Relaxed structures: Pm-3m ScPd3(110) on F-43m BeTe(110)

1 cell of ScPd3(110) on 1 of BeTe(110), with [001] along [1-10]; the film is strained by +0.7% and +0.7% in the plane and −0.3% along its normal. The learned potential PET-MAD placed the film on the substrate, for up to three pairs of terminations. DFT then relaxed up to 6 Å on each side of the interface, with the rest of the substrate held and the rest of the film rigid, and the same atoms of each slab alone.

The interface (10 Be, 15 Pd, 5 Sc and 10 Te atoms), relaxed in r2SCAN+rVV10:
40
Lattice="3.9915 0 0 0 5.6448 0 0 0 46.08" pbc="T T F"
Te 0.005 1.301 6.97
Be 2.001 2.413 7.611
Be 0.002 0.013 9.051
Te 1.998 4.237 9.134
Te 0.002 1.399 11.098
Be 1.998 2.812 11.125
Be 0 0 13.095
Te 1.996 4.234 13.095
Te 0 1.411 15.09
Be 1.996 2.822 15.09
Be 0 0 17.086
Te 1.996 4.234 17.086
Te 0 1.411 19.082
Be 1.996 2.822 19.082
Be 3.991 0.007 21.072
Te 1.995 4.251 21.057
Be 1.994 2.81 23.007
Te 3.99 1.445 23.063
Te 1.991 4.241 24.98
Be 3.988 0.117 25.079
Pd 3.985 1.484 26.837
Pd 3.986 4.205 26.779
Sc 1.99 0.13 28.166
Pd 1.99 2.953 28.187
Pd 3.985 4.402 29.538
Pd 3.986 1.556 29.57
Pd 1.99 0.15 30.934
Sc 1.99 2.97 30.942
Pd 3.985 1.57 32.314
Pd 3.985 4.392 32.314
Sc 1.99 0.158 33.712
Pd 1.99 2.981 33.712
Pd 3.985 1.574 35.098
Pd 3.985 4.389 35.098
Pd 1.99 0.163 36.486
Sc 1.989 2.983 36.473
Pd 3.985 1.559 37.946
Pd 3.986 4.407 37.947
Sc 1.993 0.165 39.082
Pd 1.991 2.982 39.158

The strained slab of Pm-3m ScPd3(110) alone (15 Pd and 5 Sc atoms), relaxed in r2SCAN+rVV10:
20
Lattice="3.9915 0 0 0 5.6448 0 0 0 25.6" pbc="T T F"
Pd 3.981 1.577 6.663
Pd 3.981 4.444 6.663
Sc 1.986 0.188 7.931
Pd 1.985 3.01 7.965
Pd 3.981 1.597 9.351
Pd 3.981 4.423 9.351
Pd 1.985 0.187 10.732
Sc 1.985 3.009 10.715
Pd 3.981 1.598 12.102
Pd 3.981 4.42 12.102
Sc 1.985 0.186 13.5
Pd 1.985 3.009 13.5
Pd 3.981 1.602 14.886
Pd 3.98 4.417 14.887
Pd 1.985 0.191 16.274
Sc 1.984 3.011 16.261
Pd 3.981 1.587 17.734
Pd 3.982 4.435 17.735
Sc 1.988 0.193 18.87
Pd 1.986 3.01 18.946

The interface (10 Be, 15 Pd, 5 Sc and 10 Te atoms), relaxed in r2SCAN+rVV10:
40
Lattice="3.9915 0 0 0 5.6448 0 0 0 46.08" pbc="T T F"
Te 0.005 1.301 6.715
Be 2.001 2.413 7.356
Be 0.002 0.013 8.796
Te 1.998 4.237 8.879
Te 0.002 1.399 10.843
Be 1.998 2.812 10.87
Be 0 0 12.84
Te 1.996 4.234 12.84
Te 0 1.411 14.835
Be 1.996 2.822 14.835
Be 0 0 16.831
Te 1.996 4.234 16.831
Te 0 1.411 18.827
Be 1.996 2.822 18.827
Te 2.04 4.242 20.79
Be 0.046 5.639 20.823
Be 2.073 2.793 22.727
Te 0.064 1.413 22.855
Te 2.058 4.246 24.687
Be 0.127 5.635 25.003
Pd 1.013 1.953 25.675
Pd 3.035 0.393 26.969
Sc 3.095 3.186 27.239
Pd 1.06 1.767 28.424
Pd 1.065 4.647 28.424
Pd 3.054 3.214 29.842
Sc 3.071 0.391 29.898
Pd 1.072 1.794 31.208
Pd 1.071 4.617 31.214
Pd 3.069 0.379 32.614
Sc 3.069 3.201 32.614
Pd 1.073 1.79 34.012
Pd 1.073 4.612 34.012
Sc 3.071 0.38 35.392
Pd 3.07 3.221 35.397
Pd 1.074 1.786 36.745
Pd 1.074 4.592 36.836
Pd 3.071 0.344 38.086
Sc 3.074 3.184 38.145
Pd 1.074 1.772 39.388

The strained slab of Pm-3m ScPd3(110) alone (15 Pd and 5 Sc atoms), relaxed in r2SCAN+rVV10:
20
Lattice="3.9915 0 0 0 5.6448 0 0 0 26.88" pbc="T T F"
Pd 1.173 1.866 6.655
Pd 3.169 0.402 7.932
Sc 3.17 3.252 7.939
Pd 1.173 4.621 9.209
Pd 1.173 1.797 9.285
Pd 3.169 3.236 10.642
Sc 3.169 0.405 10.692
Pd 1.173 1.821 12.039
Pd 1.173 4.636 12.029
Pd 3.168 0.404 13.43
Sc 3.168 3.227 13.43
Pd 1.173 1.815 14.829
Pd 1.173 4.638 14.829
Sc 3.17 0.406 16.208
Pd 3.169 3.247 16.214
Pd 1.174 1.812 17.562
Pd 1.174 4.618 17.652
Pd 3.171 0.369 18.902
Sc 3.173 3.21 18.962
Pd 1.174 1.797 20.204

The interface (10 Be, 15 Pd, 5 Sc and 10 Te atoms), relaxed in r2SCAN+rVV10:
40
Lattice="3.9915 0 0 0 5.6448 0 0 0 46.08" pbc="T T F"
Te 0.005 1.301 6.795
Be 2.001 2.413 7.436
Be 0.002 0.013 8.877
Te 1.998 4.237 8.96
Te 0.002 1.399 10.924
Be 1.998 2.812 10.95
Be 0 0 12.92
Te 1.996 4.234 12.92
Te 0 1.411 14.916
Be 1.996 2.822 14.916
Be 0 0 16.912
Te 1.996 4.234 16.912
Te 0 1.411 18.908
Be 1.996 2.822 18.908
Be 0.016 0.009 20.936
Te 2.012 4.244 20.862
Be 2.033 2.76 22.755
Te 0.032 1.398 22.98
Te 1.949 4.238 24.694
Be 0.071 0.043 25.184
Pd 2.504 0.056 26.863
Sc 2.501 2.748 27.078
Pd 0.495 1.417 28.227
Pd 0.497 4.268 28.242
Sc 2.501 0.015 29.724
Pd 2.49 2.83 29.671
Pd 0.502 4.226 31.041
Pd 0.504 1.406 31.051
Sc 2.501 2.822 32.448
Pd 2.501 5.644 32.448
Pd 0.505 1.411 33.847
Pd 0.505 4.233 33.847
Sc 2.504 0.002 35.241
Pd 2.502 2.826 35.213
Pd 0.507 1.416 36.587
Pd 0.505 4.233 36.588
Pd 2.505 0.004 37.972
Sc 2.505 2.827 38.031
Pd 0.508 1.431 39.294
Pd 0.506 4.217 39.293

The strained slab of Pm-3m ScPd3(110) alone (15 Pd and 5 Sc atoms), relaxed in r2SCAN+rVV10:
20
Lattice="3.9915 0 0 0 5.6448 0 0 0 25.6" pbc="T T F"
Pd 2.537 5.643 6.65
Sc 2.537 2.821 6.744
Pd 0.541 1.421 7.85
Pd 0.541 4.22 7.85
Pd 2.537 2.82 9.32
Sc 2.537 5.643 9.36
Pd 0.541 1.41 10.699
Pd 0.541 4.229 10.699
Sc 2.537 2.819 12.1
Pd 2.537 5.641 12.1
Pd 0.541 1.408 13.498
Pd 0.541 4.23 13.498
Sc 2.54 -0.001 14.892
Pd 2.538 2.823 14.864
Pd 0.543 1.414 16.238
Pd 0.541 4.23 16.239
Pd 2.54 0.002 17.623
Sc 2.541 2.824 17.682
Pd 0.544 1.428 18.945
Pd 0.542 4.214 18.944
